Relaxed surfaces of BaAl2B2O7 (P21/m)

Miller indices refer to the conventional cell with roughly a = 8.0 Å, b = 5.2 Å, c = 8.2 Å, beta = 114.2°. A slab's termination, or an adsorbate's site, needn't be the most stable one. Unless it was free, the lattice is the bulk crystal's, which may come from another functional.

A (10-1) slab (8 Al, 8 B, 4 Ba and 28 O atoms), relaxed in r2SCAN:
48
Lattice="5.1628 0 0 0 8.7964 0 0 0 28.2181" pbc="T T F"
O 2.708 3.737 8.066
O 5.036 3.737 8.066
B 3.872 4.471 8.065
O 3.872 5.811 8.202
Al 1.291 4.202 8.991
Ba 3.872 1.614 9.248
B 1.291 7.248 9.362
O 0.102 7.945 9.427
O 2.48 7.945 9.427
O 1.291 5.884 9.526
Al 3.872 6.818 9.593
O 1.291 3.008 10.265
O 3.872 6.25 11.24
Al 1.291 2.409 11.879
O 2.688 1.298 12.02
O 5.056 1.298 12.02
O 3.872 3.355 11.971
B 3.872 1.991 12.142
Ba 1.291 7.703 12.329
Al 3.872 5.028 12.459
O 1.291 3.392 13.296
B 1.291 4.718 13.46
O 0.106 5.443 13.497
O 2.475 5.443 13.497
O 2.688 8.353 14.721
O 5.056 8.353 14.721
B 3.872 0.281 14.758
O 3.872 1.607 14.922
Al 1.291 8.767 15.76
Ba 3.872 6.092 15.889
B 1.291 3.008 16.076
O 1.291 1.643 16.247
O 0.107 3.701 16.198
O 2.475 3.701 16.198
Al 3.872 2.589 16.339
O 1.291 7.545 16.978
O 3.872 1.991 17.954
Al 1.291 6.978 18.625
O 3.872 7.911 18.692
O 2.683 5.85 18.791
O 5.061 5.85 18.791
B 3.872 6.548 18.856
Ba 1.291 3.385 18.97
Al 3.872 0.797 19.228
O 1.291 7.985 20.016
B 1.291 0.527 20.153
O 0.127 1.262 20.152
O 2.455 1.262 20.152

A (100) slab (8 Al, 8 B, 4 Ba and 28 O atoms), relaxed in r2SCAN:
48
Lattice="5.1628 0 0 0 8.2089 0 0 0 29.9487" pbc="T T F"
O 0.131 1.048 8.062
O 2.45 1.048 8.062
B 1.291 0.507 8.513
Al 3.872 0.513 8.918
O 3.872 6.989 9.007
O 1.291 7.949 9.675
Ba 1.291 3.028 9.78
B 3.872 5.957 9.839
O 2.683 5.415 10.334
O 5.061 5.415 10.334
O 3.872 1.512 10.361
Al 1.291 6.52 10.631
Al 3.872 1.715 12.062
O 0.107 2.811 12.323
O 2.474 2.811 12.323
O 1.291 6.758 12.351
B 1.291 2.317 12.855
O 3.872 0.28 13.042
Ba 3.872 5.131 12.973
O 1.291 1.319 13.736
Al 1.291 7.804 13.737
B 3.872 7.816 14.241
O 2.689 7.333 14.747
O 5.056 7.333 14.747
O 0.107 4.157 15.202
O 2.474 4.157 15.202
B 1.291 3.674 15.708
O 3.872 1.963 16.213
Al 3.872 3.687 16.212
O 1.291 3.001 16.907
Ba 1.291 6.36 16.976
B 3.872 0.964 17.094
O 2.689 0.47 17.626
O 5.056 0.47 17.626
O 3.872 4.732 17.598
Al 1.291 1.566 17.887
Al 3.872 4.97 19.318
O 1.291 1.769 19.587
O 0.102 6.076 19.614
O 2.48 6.076 19.614
B 1.291 5.533 20.11
Ba 3.872 0.254 20.169
O 3.872 3.542 20.274
O 1.291 4.502 20.942
Al 1.291 2.768 21.03
B 3.872 2.775 21.435
O 2.713 2.233 21.887
O 5.032 2.233 21.887

A (011) slab (12 Al, 12 B, 6 Ba and 42 O atoms), relaxed in r2SCAN with the first 26 atoms held:
72
Lattice="7.9915 0 0 -3.3706 9.0928 0 0 0 28.3314" pbc="T T F"
O 0.378 0.649 11.932
O 4.243 5.512 12.15
Al 2.553 5.812 12.357
Al -2.075 5.854 12.386
O -1.408 4.318 13.02
O 1.835 4.315 13.021
Ba 4.377 2.542 13.237
O 1.873 7.115 13.256
O -1.694 7.251 13.349
O 2.785 0.261 13.36
O 6.029 0.26 13.358
B 2.347 8.141 13.964
B -0.862 8.152 13.97
B -1.097 4.181 14.368
B 2.112 4.171 14.361
O 1.835 2.969 14.971
O 6.584 2.97 14.974
O 2.945 5.072 14.982
Ba 0.244 0.688 15.094
O -0.623 5.208 15.076
O -0.585 8.008 15.311
O 2.658 8.005 15.311
Al 3.326 6.469 15.945
Al -1.303 6.511 15.974
O 4.998 6.811 16.182
O 4.243 2.581 16.4
O -3.108 8.483 8.295
O 2.384 7.1 8.645
O 2.618 1.096 8.672
O 5.856 1.06 8.693
O -0.896 6.924 8.686
Al -1.47 8.644 8.725
Al 3.266 8.647 8.741
Ba 4.553 5.09 8.831
O 6.212 3.348 9.249
O 2.824 3.393 9.318
B 2.805 2.085 9.612
B 5.973 2.077 9.6
B -1.007 6.9 10.038
B 2.312 7.024 10.002
O -1.124 8.203 10.542
O 3.018 8.125 10.585
Ba 0.395 3.634 10.701
O 1.848 5.998 10.733
O -1.255 5.832 10.817
O 2.798 1.752 11
O 5.985 1.776 10.992
Al 2.044 0.369 11.743
Al 6.697 0.363 11.72
Al 2.577 2.861 16.589
Al 5.916 2.867 16.612
O 1.823 1.478 17.331
O 6.627 1.454 17.339
O 2.506 6.491 17.514
O -0.598 6.325 17.599
Ba 0.856 8.689 17.631
O 6.224 4.198 17.747
O 2.375 4.12 17.789
B -1.062 5.299 18.329
B 2.257 5.423 18.294
B 1.816 1.145 18.72
B 6.639 1.153 18.732
O -1.574 8.93 19.014
O 3.03 8.975 19.082
Ba 4.688 7.233 19.5
O 6.756 2.171 19.638
Al 2.72 3.679 19.606
Al 5.976 3.676 19.591
O 2.146 5.399 19.645
O 2.003 2.134 19.66
O -1.134 5.223 19.687
O 4.358 3.84 20.036

A (11-2) slab (16 Al, 16 B, 8 Ba and 56 O atoms), relaxed in r2SCAN with the first 40 atoms held:
96
Lattice="9.5141 0 0 1.0798 10.1423 0 0 0 29.7702" pbc="T T F"
B 9.414 8.333 12.152
O 7.017 3.449 12.269
Al 5.699 4.663 12.256
Al 4.948 8.312 12.426
B 1.103 4.538 12.511
O 9.032 9.601 12.571
O 9.016 7.239 12.803
O 4.792 9.998 13.002
O 9.742 4.634 13.568
O 5.519 7.392 13.766
O 5.503 5.03 13.998
Al 9.587 6.32 14.144
B 3.917 10.093 14.059
O 6.438 1.04 14.301
Al 8.835 9.969 14.314
B 5.12 6.299 14.418
O 2.427 1.198 14.47
O 3.218 8.981 14.464
O 9.161 0.746 14.703
Ba 3.006 3.907 14.753
Ba 7.648 3.509 15.017
O 1.493 6.67 15.067
O 8.226 6.217 15.3
O 8.515 8.577 15.306
B 5.533 1.117 15.352
O 4.215 6.375 15.469
Al 2.898 7.589 15.456
Al 1.066 1.096 15.626
B 7.816 7.465 15.711
O 5.15 2.385 15.772
O 5.135 0.023 16.004
O 0.911 2.782 16.202
O 6.941 7.56 16.769
O 1.637 0.176 16.967
O 2.701 7.957 17.199
B 9.55 2.877 17.259
Al 6.785 9.246 17.344
Al 4.954 2.753 17.514
O 3.636 3.967 17.501
B 2.319 9.225 17.618
O 3.386 5.445 7.617
O 4.128 2.355 8.202
Al 4.325 4.049 8.298
O 5.878 4.689 8.599
O 3.567 0.095 8.739
Ba 4.651 7.904 8.651
B 2.745 5.574 8.821
B 3.559 1.399 9.027
O 2.217 6.695 9.328
O 7.349 7.024 9.545
O 3.033 4.449 9.615
Al 7.096 5.255 9.628
O 3.045 1.794 10.29
O 8.243 4.205 10.322
B 6.702 7.207 10.733
O 8.263 1.905 11.009
Al 2.933 3.385 11.008
Al 2.095 7.055 11.071
B 7.912 3.18 11.183
O 6.176 5.95 11.171
O 10.385 8.302 11.18
O 6.31 8.384 11.251
O 3.629 7.8 11.424
Ba 5.814 1.016 11.582
Ba 0.784 0.66 11.745
O 4.328 3.676 11.963
O 1.787 5.633 12.047
O 1.509 3.304 12.055
O 8.866 1.783 17.723
O 9.144 4.111 17.715
O 6.325 3.74 17.807
Ba 9.869 6.756 18.025
Ba 4.839 6.399 18.188
O 8.104 9.758 18.346
O 5.423 9.174 18.519
O 4.477 1.466 18.599
B 2.741 4.235 18.587
O 1.348 9.256 18.59
Al 8.558 0.361 18.699
Al 7.72 4.031 18.763
O 2.39 5.511 18.761
B 3.951 0.209 19.037
O 2.41 3.21 19.448
O 7.608 5.622 19.481
Al 3.557 2.16 20.142
O 3.304 0.391 20.226
O 7.62 2.967 20.155
O 8.437 0.721 20.442
B 7.095 6.017 20.744
B 7.909 1.842 20.95
O 7.086 7.321 21.031
Ba 7.082 9.654 21.12
O 4.776 2.727 21.171
Al 6.328 3.367 21.473
O 6.526 5.061 21.568
O 7.268 1.971 22.153

A (111) slab (16 Al, 16 B, 8 Ba and 56 O atoms), relaxed in r2SCAN with the first 46 atoms held:
96
Lattice="9.5141 0 0 -0.0296 9.6974 0 0 0 30.9189" pbc="T T F"
Ba 5.778 3.629 12.291
O 9.131 0.476 12.501
B 3.875 5.938 12.601
O 6.408 0.916 12.736
Al 8.471 6.208 12.688
O 3 4.904 12.844
O 2.397 0.771 12.916
Al 1.007 9.309 12.977
B 5.474 9.583 12.96
O 8.275 4.534 13.297
O 4.575 6.495 13.645
O 8.791 7.386 13.927
O 5.091 9.347 14.275
B 7.892 4.297 14.612
Al 2.845 4.571 14.594
O 1.484 3.412 14.655
O 0.852 8.976 14.728
O 6.987 3.267 14.835
Al 4.895 7.673 14.883
B -0.024 7.943 14.971
O 4.265 3.707 15.071
Ba 7.618 0.554 15.281
O 2.274 6.028 15.316
Ba 2.976 0.871 15.638
O 8.29 5.096 15.603
O 6.3 7.417 15.848
B 1.074 3.18 15.948
Al 5.67 3.45 16.036
O 3.577 7.857 16.083
O 0.199 2.147 16.191
Al 7.72 6.552 16.325
B 2.672 6.826 16.307
O 9.08 7.711 16.264
O 5.473 1.777 16.644
O 1.773 3.737 16.992
O 5.99 4.629 17.274
O 2.289 6.589 17.622
Al 0.043 1.814 17.942
O 8.197 0.655 18.002
B 5.091 1.54 17.959
O 7.564 6.219 18.075
O 4.186 0.509 18.183
Al 2.093 4.916 18.231
B 6.689 5.186 18.318
O 1.463 0.949 18.418
Ba 4.787 7.495 18.628
O 7.415 8.805 7.947
O 8.523 1.912 8.567
Al 8.618 0.219 8.687
O 0.536 9.105 8.98
Ba 8.68 6.324 9.059
B 6.785 8.638 9.153
O 5.929 7.668 9.464
B 8.449 2.789 9.617
O 8.997 4.01 9.589
O 1.751 6.927 9.912
Al 1.814 8.753 10.055
O 7.463 9.443 10.14
O 2.797 0.375 10.547
O 7.873 2.372 10.844
B 1.241 6.867 11.173
Al 5.646 7.281 11.172
O 4.338 6.122 11.331
Al 7.717 0.783 11.566
O 0.383 5.944 11.644
O 7.172 6.531 11.609
B 3.078 1.103 11.696
O 3.759 2.245 11.678
O 1.416 8.094 11.809
Ba 1.038 3.287 11.898
O 5.177 8.746 11.962
O 5.387 2.377 18.956
Ba 0.012 7.837 19.021
O 9.148 3.029 19.11
B 7.516 0.323 19.223
O 6.805 8.879 19.241
O 3.393 4.592 19.31
O 0.667 5.179 19.275
Al 2.877 0.643 19.353
O 6.227 5.001 19.588
Al 4.918 3.842 19.747
B 9.323 4.257 19.746
O 2.691 8.751 20.075
O 7.797 1.051 20.372
O 3.101 1.68 20.779
Al 8.751 2.371 20.864
O 8.814 4.196 21.007
O 1.567 7.113 21.33
B 2.116 8.334 21.302
O 4.635 3.455 21.455
B 3.779 2.486 21.766
O 0.514 2.019 21.939
Ba 1.884 4.799 21.86
Al 1.976 1.207 22.232
O 2.041 9.212 22.352
O 3.15 2.319 22.972

A (111) slab (24 Al, 24 B, 12 Ba and 84 O atoms), relaxed in r2SCAN with the first 46 atoms held:
144
Lattice="9.5141 0 0 -0.0296 9.6974 0 0 0 37.6133" pbc="T T F"
Ba 2.976 0.871 15.638
O 6.3 7.417 15.848
B 1.074 3.18 15.948
Al 5.67 3.45 16.036
O 3.577 7.857 16.083
O 0.199 2.147 16.191
Al 7.72 6.552 16.325
B 2.672 6.826 16.307
O 9.08 7.711 16.264
O 5.473 1.777 16.644
O 1.773 3.737 16.992
O 5.99 4.629 17.274
O 2.289 6.589 17.622
Al 0.043 1.814 17.942
O 8.197 0.655 18.002
B 5.091 1.54 17.959
O 7.564 6.219 18.075
O 4.186 0.509 18.183
Al 2.093 4.916 18.231
B 6.689 5.186 18.318
O 1.463 0.949 18.418
Ba 4.787 7.495 18.628
O 8.986 3.27 18.663
O 5.489 2.339 18.95
Ba 0.145 7.812 18.985
O 3.498 4.66 19.196
B 7.786 0.423 19.295
Al 2.868 0.693 19.383
O 0.776 5.1 19.431
O 6.881 9.087 19.538
O 6.279 4.954 19.611
Al 4.918 3.795 19.672
B 9.385 4.069 19.654
O 2.642 8.717 19.991
O 8.486 0.98 20.339
O 3.188 1.872 20.621
O 9.002 3.832 20.969
O 5.365 7.595 21.35
B 2.26 8.48 21.306
Al 6.726 8.754 21.289
O 4.763 3.462 21.422
O 1.354 7.45 21.53
Al 8.806 2.159 21.578
B 3.887 2.428 21.665
O 8.146 7.89 21.765
Ba 1.985 4.737 21.975
O 7.468 8.784 7.917
O 8.695 1.842 8.605
Al 8.712 0.145 8.664
O 0.605 8.955 8.884
Ba 8.758 6.271 9.09
B 6.853 8.595 9.123
O 6.008 7.61 9.426
B 8.475 2.747 9.613
O 9.062 3.953 9.635
Al 1.835 8.65 10.028
O 1.88 6.838 10.056
O 7.544 9.388 10.122
O 2.94 0.183 10.481
O 7.711 2.365 10.74
Al 5.81 7.175 11.129
B 1.246 6.853 11.263
O 4.59 5.945 11.402
Al 7.682 0.797 11.516
O 3.623 2.211 11.535
O 7.379 6.514 11.495
B 3.06 1.002 11.585
O 1.131 8.172 11.72
O 0.519 5.862 11.798
Ba 1.08 3.259 11.901
O 5.335 8.599 11.968
Ba 5.65 3.466 12.228
O 9.1 0.67 12.493
B 4.038 5.845 12.646
O 6.39 0.877 12.722
Al 8.531 6.132 12.715
O 2.386 0.665 12.798
O 3.061 4.906 12.871
B 5.534 9.48 12.941
Al 0.907 9.405 12.952
O 8.197 4.495 13.283
O 4.632 6.437 13.727
O 8.78 7.37 13.918
O 5.057 9.311 14.232
B 7.846 4.274 14.596
Al 2.847 4.578 14.607
O 1.483 3.415 14.657
O 0.85 8.942 14.664
O 6.97 3.225 14.848
Al 4.9 7.662 14.896
B 9.476 7.925 14.96
O 4.234 3.687 15.123
Ba 7.584 0.578 15.297
O 2.253 6.042 15.311
O 8.249 5.092 15.579
O 6.226 0.517 22.035
Ba 6.891 5.03 22.316
O 2.679 9.264 22.302
O 0.728 1.922 22.49
B 4.97 7.381 22.653
Al 0.032 7.644 22.717
O 7.505 2.384 22.765
O 4.082 6.364 22.949
Al 2.114 1.031 23.006
B 6.629 1.335 23.017
O 3.478 2.193 22.956
O 9.389 5.996 23.382
O 5.665 7.937 23.695
O 0.299 8.869 23.887
O 6.278 1.114 24.33
O 1.901 0.702 24.742
B 8.912 5.827 24.672
Al 4.025 5.901 24.661
O 2.575 4.943 24.816
O 8.085 4.732 24.891
Al 5.915 9.174 24.898
B 0.893 9.461 24.967
O 5.375 4.939 25.121
Ba 8.825 2.143 25.385
O 9.111 6.708 25.645
Ba 3.881 2.35 25.713
O 4.412 9.444 25.816
O 3.8 7.134 25.893
B 1.901 4.607 26.029
O 1.338 3.398 26.078
Al 6.793 4.812 26.097
O 7.067 8.793 26.118
O 0.342 9.361 26.211
B 3.686 8.453 26.351
Al 8.635 8.132 26.484
O 6.765 3.244 26.873
O 2.021 5.426 27.132
O 6.901 5.918 27.491
Al 3.097 6.657 27.585
O 3.051 8.468 27.557
O 5.414 1.656 27.979
B 6.001 2.862 28
O 8.437 7.696 28.187
B 7.592 6.712 28.491
Ba 5.688 9.035 28.523
O 4.326 6.351 28.729
Al 5.763 5.464 28.949
O 5.78 3.767 29.009
O 6.978 6.522 29.696

A (31-3) slab (20 Al, 20 B, 10 Ba and 70 O atoms), relaxed in r2SCAN:
120
Lattice="8.7964 0 0 -4.198 16.9154 0 0 0 29.1622" pbc="T T F"
O 1.529 12.935 7.837
B 0.987 13.957 8.588
O 1.236 15.265 8.58
O -0.901 10.909 8.656
Al 0.595 11.737 8.837
O -2.277 12.869 8.805
B -2.142 11.468 8.87
Ba 3.972 12.816 9.245
O 5.56 10.779 9.264
O 0.166 13.374 9.596
O 5.307 0.999 9.674
O 1.799 10.896 9.726
Al 0.651 16.231 9.941
Al -1.537 13.821 10.114
O -1.105 15.715 10.145
B 4.567 1.945 10.357
O -3.152 14.762 10.405
O 3.247 1.752 10.521
B -2.477 15.943 10.483
O 1.172 0.135 11.024
O 5.253 2.966 10.978
Ba 7.414 1.398 11.355
Al 1.911 10.655 11.405
O 1.571 15.886 11.365
Ba 5.824 9.805 11.614
O -1.475 13.081 11.711
Al 2.181 1.403 11.817
O 3.474 11.456 11.861
O 5.011 5.66 12.028
O 0.914 2.637 12.099
O 1.36 12.236 12.238
Al 4.662 3.949 12.33
O 1.196 9.383 12.272
B 2.74 12.564 12.266
O 3.243 13.792 12.4
O -0.977 8.367 12.464
B -0.143 9.398 12.591
O 2.967 3.595 12.691
B 1.596 3.7 12.657
B 4.259 6.61 12.662
Al -0.35 12.345 12.787
Al 2.164 15.181 12.802
O 2.951 6.479 12.893
O -0.729 10.643 12.993
O 4.941 7.729 13.152
O 2.651 0.648 13.31
O 0.905 4.668 13.344
Ba -3.101 14.786 13.352
O 3.371 16.3 13.513
O 5.781 3.622 13.609
Ba -1.523 6.192 13.611
O 5.5 0.367 14.016
O 1.158 14.425 13.98
B 6.862 0.419 14.113
Al 1.98 5.85 14.154
O 5.006 10.213 14.275
O -0.735 13.098 14.356
Al 3.835 0.189 14.473
O 7.517 1.567 14.453
B -0.093 14.325 14.457
O 0.879 7.147 14.71
Al 4.561 8.525 14.689
B 4.291 11.304 14.705
O 4.933 12.532 14.806
O -0.808 15.417 14.888
Al 6.416 2.864 15.008
B 1.534 8.295 15.049
O 2.896 8.348 15.147
O 3.04 11.205 15.182
Ba 1.122 2.522 15.551
O 2.615 5.093 15.553
O 0.827 9.329 15.65
O 7.491 4.047 15.818
Ba -1.497 10.844 15.81
O 5.745 8.066 15.852
O 3.455 0.986 16.011
O 4.927 14.987 16.169
O 5.445 2.236 16.269
Al 2.034 10.449 16.361
Al 4.548 13.285 16.375
B 4.137 2.104 16.5
B 6.8 5.014 16.506
O 5.429 5.119 16.471
B 4.341 16.232 16.571
O 0.576 0.348 16.699
Al 3.734 4.766 16.832
O 0.955 11.837 16.762
B 1.458 13.066 16.896
O 2.838 13.394 16.924
O 3.002 16.247 16.89
O 3.385 3.054 17.134
O -1.315 6.078 17.063
Al 6.215 7.312 17.345
O 0.724 14.173 17.301
O 5.673 12.549 17.451
Ba -1.626 15.825 17.548
Ba 0.982 7.316 17.808
O 2.627 9.743 17.797
Al 2.287 14.975 17.757
O -1.573 8.58 18.139
O 3.143 5.748 18.184
O 5.149 6.963 18.642
B -2.122 9.687 18.68
B 3.829 6.77 18.805
O -1.446 10.868 18.757
O 5.303 9.915 19.017
Al 5.735 11.809 19.048
Al 3.547 9.399 19.221
O 2.399 14.733 19.436
O 3.089 7.715 19.488
O 4.032 12.255 19.566
Ba 0.226 12.814 19.917
O -1.362 14.851 19.898
Al 3.603 13.893 20.325
B -2.457 14.161 20.292
O -2.321 12.761 20.357
O 5.099 14.721 20.506
O 2.962 10.365 20.582
B 3.211 11.673 20.574
O 2.669 12.695 21.325

A (11-1) slab (12 Al, 12 B, 6 Ba and 42 O atoms), relaxed in r2SCAN with the first 32 atoms held:
72
Lattice="8.7964 0 0 -4.198 8.5379 0 0 0 29.4544" pbc="T T F"
O 3.784 4.677 12.231
B -1.581 6.696 12.449
O -2.948 6.803 12.368
Al 0.395 2.187 12.631
Al 4.204 6.351 12.711
B 6.179 1.842 12.893
O 7.547 1.735 12.974
O 0.814 3.861 13.112
O -0.888 7.494 13.33
O 1.627 1.227 13.36
O 5.486 2.476 13.899
B 0.095 4.516 14.104
O -1.215 4.316 14.256
Al -1.993 8.467 14.346
O 3.784 6.364 14.453
Ba 1.487 8.017 14.687
Ba 3.112 3.643 14.767
O 0.814 5.296 15.002
Al 6.592 3.193 15.109
O -2.983 7.344 15.198
B 4.504 7.144 15.35
O 3.31 0.645 15.556
O 7.169 1.895 16.094
O 5.486 4.166 16.124
O 3.784 7.799 16.343
O 1.25 1.387 16.48
B 2.617 1.28 16.561
Al 0.395 5.309 16.743
Al -0.395 0.935 16.823
B 6.179 4.964 17.005
O -1.25 4.857 17.086
O 0.814 6.983 17.223
O 3.235 7.556 8.075
O 1.344 6.095 8.398
B 1.998 7.211 8.616
O 0.887 1.172 8.798
Al 4.648 8.097 8.827
O -2.899 7.057 9.395
O 1.486 8.097 9.657
B 0.277 1.476 9.979
Ba 3.37 0.717 10.116
O 8.16 0.476 10.322
O 3.51 3.119 10.48
Al -2.541 5.873 10.539
Ba 1.465 4.936 10.559
O 5.559 4.342 10.659
O 0.606 2.416 10.875
Al 6.628 0.008 11.048
B 4.305 3.977 11.112
O -0.995 6.067 11.376
O 5.543 1.096 11.934
O 2.871 7.224 12.053
O 1.728 4.436 17.402
O 3.254 2.026 17.521
O 5.594 5.592 18.079
B 0.293 7.682 18.342
Al 2.169 3.114 18.406
O 8.19 0.706 18.579
O -0.96 7.318 18.795
Al -1.657 5.787 18.915
Ba 3.134 6.724 18.895
O 5.286 0.003 18.974
O 0.636 2.646 19.132
Ba 5.426 2.405 19.338
B -0.277 1.646 19.475
O 3.112 3.562 19.797
O -1.299 4.602 20.059
Al -0.05 3.563 20.627
O -0.887 1.95 20.657
B 2.6 4.449 20.839
O 3.255 5.565 21.056
O 1.363 4.104 21.379
